Relaxed structures: C49-TiSi2 on Si(001), with segregated Ge

The contact is strained to fit the semiconductor's face, in one or more orientations, and the learned potential PET-MAD chose the terminations. DFT then relaxed each cell, with the semiconductor's middle held.

A periodic cell with two interfaces (Ge2Si102Ti20), relaxed in r2SCAN:
124
Lattice="7.6929 0 0 0 7.6929 0 -3.0764 -3.4782 36.5127" pbc="T T T"
Si 0 1.923 0.68
Si 3.846 1.923 0.68
Si 0 5.77 0.68
Si 3.846 5.77 0.68
Si 1.923 1.923 2.04
Si 5.77 1.923 2.04
Si 1.923 5.77 2.04
Si 5.77 5.77 2.04
Si 1.923 0 3.4
Si 5.77 0 3.4
Si 1.923 3.846 3.4
Si 5.77 3.846 3.4
Si 0 0 4.76
Si 3.846 0 4.76
Si 0 3.846 4.76
Si 3.846 3.846 4.76
Si -0.01 1.923 6.14
Si 0.001 5.767 6.119
Si 3.848 5.771 6.056
Si 3.846 1.921 6.188
Si 1.972 5.717 7.422
Si 5.725 5.816 7.421
Si 1.879 1.888 7.548
Si 5.801 1.949 7.57
Si 1.954 -0.113 8.823
Si 5.72 3.965 8.837
Si 5.771 -0.034 8.898
Si 1.911 3.857 8.88
Si 0.021 -0.67 10.108
Si -0.014 4.499 10.09
Si 3.842 -0.048 10.257
Si 3.816 3.838 10.271
Si 3.899 1.89 11.592
Si 0.86 0.392 12.05
Si -0.73 3.407 12.048
Si 2.486 5.024 12.039
Ge 5.365 6.453 12.078
Ti 0.091 5.732 12.658
Ti 3.166 -0.374 12.841
Ti 6.235 1.151 12.84
Ti 1.593 2.655 12.853
Ti 4.633 4.141 12.852
Si 1.61 -1.189 14.78
Si -0.703 -0.42 14.773
Si 4.681 0.352 14.811
Si 2.378 1.135 14.818
Si 0.066 1.893 14.793
Si 5.441 2.647 14.821
Si 3.139 3.429 14.811
Si 0.838 4.204 14.78
Si 6.216 4.968 14.777
Si 3.91 5.734 14.81
Ti 5.462 -1.191 16.826
Ti 0.837 0.343 16.829
Ti -0.708 3.439 16.83
Ti 2.362 4.97 16.831
Ti 3.91 1.89 16.864
Si 1.595 2.654 17.441
Si 4.677 4.202 17.439
Si 3.145 -0.423 17.452
Si -1.466 1.123 17.45
Si 0.065 5.74 17.455
Si 5.447 2.666 19.048
Si 0.831 4.195 19.042
Si -0.697 -0.414 19.058
Si 2.365 1.119 19.051
Si 3.917 5.733 19.057
Ti 4.683 0.351 19.636
Ti 1.607 -1.197 19.672
Ti 0.061 1.898 19.669
Ti 3.129 3.434 19.668
Ti -1.464 4.966 19.675
Si 0.066 -1.958 21.728
Si 5.449 -1.187 21.692
Si 3.147 -0.405 21.683
Si 0.833 0.353 21.709
Si -1.483 1.108 21.681
Si 3.907 1.891 21.689
Si 1.606 2.666 21.721
Si -0.708 3.429 21.725
Si 4.679 4.196 21.692
Si 2.38 4.965 21.721
Ti 2.362 1.116 23.649
Ti 3.934 -1.913 23.661
Ti -0.689 -0.388 23.663
Ti 5.401 2.601 23.652
Ti 0.859 4.192 23.845
Ge -1.56 4.914 24.436
Si 1.628 -1.148 24.459
Si 0.04 1.868 24.456
Si 3.255 3.483 24.463
Si 4.669 0.348 24.915
Si 4.584 2.295 26.236
Si 4.616 -1.59 26.251
Si 0.795 -2.215 26.403
Si 0.755 2.952 26.42
Si -1.15 -1.583 27.613
Si 2.68 2.306 27.63
Si 2.729 -1.665 27.689
Si -1.203 2.415 27.672
Si -1.12 0.399 28.941
Si 2.652 0.337 28.963
Si 2.743 4.165 29.09
Si -1.199 4.265 29.09
Si 4.617 0.368 30.324
Si 0.762 0.369 30.372
Si 0.771 4.213 30.392
Si 4.618 4.216 30.456
Si 0.77 -1.555 31.753
Si 4.616 -1.555 31.753
Si 0.77 2.291 31.753
Si 4.616 2.291 31.753
Si -1.153 -1.555 33.113
Si 2.693 -1.555 33.113
Si -1.153 2.291 33.113
Si 2.693 2.291 33.113
Si -1.153 0.368 34.473
Si 2.693 0.368 34.473
Si -1.153 4.215 34.473
Si 2.693 4.215 34.473
Si 0.77 0.368 35.833
Si 4.616 0.368 35.833
Si 0.77 4.215 35.833
Si 4.616 4.215 35.833
